Relaxed surfaces of La4Sb3S (R-3m)

Miller indices refer to the conventional cell with roughly a = 4.5 Å, c = 44.5 Å. A slab's termination, or an adsorbate's site, needn't be the most stable one. Unless it was free, the lattice is the bulk crystal's, which may come from another functional.

A (01-18) slab (16 La, 4 S and 12 Sb atoms), relaxed in r2SCAN:
32
Lattice="4.5321 0 0 0 18.0564 0 0 0 25.4856" pbc="T T F"
Sb 2.266 2.14 7.711
Sb 2.266 15.47 7.79
La 0 4.484 7.933
Sb 2.266 6.834 7.889
La 0 17.855 7.909
La 0 13.198 8.117
S 2.266 11.104 8.193
La 0 9.027 8.356
La 2.266 2.187 11.016
Sb 0 4.511 11.087
La 2.266 15.591 11.127
Sb 0 17.911 11.091
La 2.266 6.806 11.234
S 0 8.875 11.225
La 2.266 10.937 11.2
Sb 0 13.253 11.219
Sb 2.266 2.24 14.267
La 0 4.556 14.286
S 2.266 6.618 14.261
La 0 8.687 14.251
Sb 2.266 10.982 14.398
Sb 2.266 15.639 14.395
La 0 17.959 14.358
La 0 13.307 14.47
La 2.266 6.466 17.13
S 0 4.389 17.292
La 2.266 2.295 17.368
Sb 0 8.659 17.596
La 2.266 11.009 17.553
La 2.266 15.694 17.576
Sb 0 0.023 17.695
Sb 0 13.354 17.775

A (0 1 -1 11) slab (32 La, 8 S and 24 Sb atoms), relaxed in r2SCAN:
64
Lattice="9.0642 0 0 2.266 20.5815 0 0 0 26.8635" pbc="T T F"
S 9.061 16.111 8.095
La 2.073 17.986 8.27
La 6.99 17.989 8.273
Sb 4.53 20.091 8.258
Sb 9.066 20.267 8.38
La 4.497 1.931 8.859
La 9.099 1.928 8.882
Sb 2.269 4.226 9.026
Sb 6.796 4.196 9.02
La 9.058 6.495 9.534
La 4.539 6.475 9.639
Sb 2.265 8.783 9.825
Sb 6.799 8.789 9.823
La 4.531 10.878 10.643
La 9.066 10.896 10.615
S 2.288 12.946 10.8
S 6.776 12.946 10.799
La 9.063 15.035 10.806
La 4.531 14.895 11.171
Sb 2.295 17.285 11.297
Sb 6.768 17.287 11.3
La 4.528 19.648 11.614
La 9.068 19.673 11.698
Sb 4.526 1.38 11.979
Sb 9.07 1.38 12.01
La 2.275 3.703 12.307
La 6.79 3.698 12.3
Sb 9.063 5.993 12.639
Sb 4.534 5.977 12.795
La 2.269 8.263 13.102
La 6.796 8.265 13.101
S 4.532 10.284 13.449
S 9.065 10.294 13.415
La 2.263 12.315 13.762
La 6.8 12.313 13.762
Sb 9.062 14.602 14.069
Sb 4.533 14.585 14.224
La 2.257 16.875 14.557
La 6.807 16.88 14.563
Sb 4.526 19.198 14.854
Sb 9.07 19.198 14.885
La 4.528 0.905 15.165
La 9.068 0.93 15.25
Sb 2.237 3.293 15.567
Sb 6.828 3.291 15.564
La 9.065 5.683 15.693
La 4.533 5.543 16.057
S 2.244 7.632 16.063
S 6.821 7.632 16.064
La 4.53 9.682 16.249
La 9.066 9.7 16.221
Sb 2.267 11.795 17.039
Sb 6.797 11.789 17.041
La 9.057 14.103 17.224
La 4.538 14.084 17.329
Sb 2.263 16.353 17.837
Sb 6.8 16.383 17.843
La 4.497 18.65 17.982
La 9.099 18.647 18.005
Sb 4.531 0.311 18.483
Sb 9.066 0.487 18.605
La 2.459 2.592 18.594
La 6.606 2.589 18.591
S 4.535 4.467 18.768

A (01-15) slab (24 La, 6 S and 18 Sb atoms), relaxed in r2SCAN:
48
Lattice="9.0642 0 0 2.266 16.1022 0 0 0 26.3993" pbc="T T F"
S 6.806 3.624 8.229
Sb 4.534 15.911 8.557
La 4.671 1.929 8.669
La 8.93 1.927 8.688
Sb 9.065 15.787 8.738
La 2.298 13.576 9.18
La 6.767 13.585 9.207
Sb 4.538 11.3 9.491
Sb 9.06 11.321 9.47
La 2.259 9.079 10.088
La 6.805 9.065 10.077
Sb 4.496 6.776 10.408
Sb 9.101 6.768 10.398
La 6.796 4.604 10.926
La 2.267 4.58 11.114
S 4.553 2.484 11.472
S 9.045 2.483 11.507
La 2.27 0.478 11.886
La 6.796 0.434 11.979
Sb 2.281 14.29 12.244
Sb 6.783 14.291 12.289
La 4.536 11.999 12.741
La 9.06 12.006 12.729
Sb 2.266 9.724 13.2
Sb 6.798 9.724 13.2
La 4.536 7.442 13.67
La 9.06 7.45 13.658
Sb 6.813 5.157 14.11
Sb 2.251 5.158 14.155
La 4.535 2.912 14.42
La 9.061 2.868 14.513
S 2.285 0.864 14.892
S 6.777 0.863 14.927
La 2.265 14.868 15.285
La 6.801 14.845 15.473
Sb 4.496 12.68 16.001
Sb 9.1 12.672 15.991
La 2.273 10.37 16.311
La 6.791 10.383 16.322
Sb 4.537 8.128 16.929
Sb 9.058 8.149 16.909
La 2.234 5.872 17.22
La 6.829 5.863 17.192
La 2.4 1.419 17.711
La 6.659 1.417 17.73
Sb 4.531 3.661 17.662
Sb 9.062 3.538 17.842
S 6.791 15.824 18.17
